Computed properties of CrFeB2 (Amm2)

This crystal was modelled from MnFeB2 (Amm2; itself a constructed crystal) by replacing Mn by Cr.

Structure relaxed by r2SCAN in our DFT code. Relaxed separately: the hybrid HSE06 (our DFT code) and PBEsol (our DFT code).

Computing times, on virtual CPUs of a shared AMD EPYC server
Method | k-points | One run
r2SCAN (our DFT code) | 13×14×14 | 2 min on 1 CPU
PBEsol (our DFT code) | 13×14×14 | 83 s on 1 CPU
SCAN (VASP) | 13×14×14 | not given
MS-B86bl (VASP) | 13×14×14 | not given
HSE06 (our DFT code) | 11×11×11 | 68 s on 6 CPUs
RPA@PBEsol (VASP) | n/a | not given
PBEsol+DMFT (w2dynamics) | 16×16×16 | not given
One run is the wall time to compute the 4-atom cell from scratch, at fixed geometry with those k-points, plus any analysis of its bands, orbitals and charges, which differs between methods. The RPA's time for a cell covers about twenty starts of its program, on the primitive cell and several k-meshes, which count as one run. DMFT's k-points and times are for primitive cells, which can have fewer atoms, and one run covers its bands and all the iterations of its loop.

r2SCAN tends to overstate a metal's moments. HSE06 tends to make a metal's bands too wide and its moments too large, so a GGA is often nearer to measurement. The density of states is a broadened average over interpolated bands, and can be 20% or more from the value at the Fermi level itself. Bulk CrFeB2 was computed with parallel spins. At its relaxed geometry under PBEsol, one antiparallel start ends within 15 meV per magnetic atom, so the true order is left open. That test may not hold for r2SCAN, which finds much larger moments.

data_CrFeB2
_symmetry_space_group_name_H-M 'Amm2'
_symmetry_Int_Tables_number 38
_cell_length_a 2.948
_cell_length_b 2.922
_cell_length_c 7.629
_cell_angle_alpha 90
_cell_angle_beta 90
_cell_angle_gamma 90
loop_
_atom_site_label
_atom_site_fract_x
_atom_site_fract_y
_atom_site_fract_z
B1 0 0 0.7104
B2 0.5 0 0.5746
Cr1 0 0 0.9994
Fe1 0.5 0 0.2858

Formation energy (eV/atom): r2SCAN gives −0.348, PBEsol gives −0.488
Spin moment per atom (μB): r2SCAN gives 0.70, HSE06 gives 0.94, PBEsol gives 0.51
Volume per atom (Å³): r2SCAN gives 8.22, PBEsol gives 8.02
Bulk modulus (GPa): PBEsol gives 295
Density of states at E_F (states/eV per atom): r2SCAN gives 0.36, HSE06 gives 0.24, PBEsol gives 0.68
Shear modulus (GPa): PBEsol gives 197

It has no band gap in r2SCAN, and the states at the Fermi level are mainly Cr d and Fe d. It has none in HSE06 either. The machine-learned potential SevenNet-l3i5 disagrees on the shear modulus, giving 122 GPa. Dynamical mean-field theory (PBEsol+DMFT in w2dynamics; U = 4.5 eV and J = 0.7 eV on Cr d; U = 6.6 eV and J = 0.82 eV on Fe d) describes the paramagnet at 600 K. Such results depend on U and J. The paramagnet is a metal whose quasiparticles are damped, so its mass enhancement is rough. It has a mass enhancement of 2.7 and unscreened d moments of up to 1.1 μB.

At 0 K, r2SCAN finds no imaginary vibration at the zone centre. The RPA's numerical error is about 5 meV per atom in a crystal with a clear gap and 15 in one without (40 in a magnetic metal), or at times three times that, so it doesn't resolve smaller differences. Its formation energies count from magnetic elements whose own energies can be 0.1 to 0.2 eV per atom off. In RPA@PBEsol (VASP), at the r2SCAN geometry and so with some strain energy, this crystal's formation energy from the elements is −0.382 eV/atom.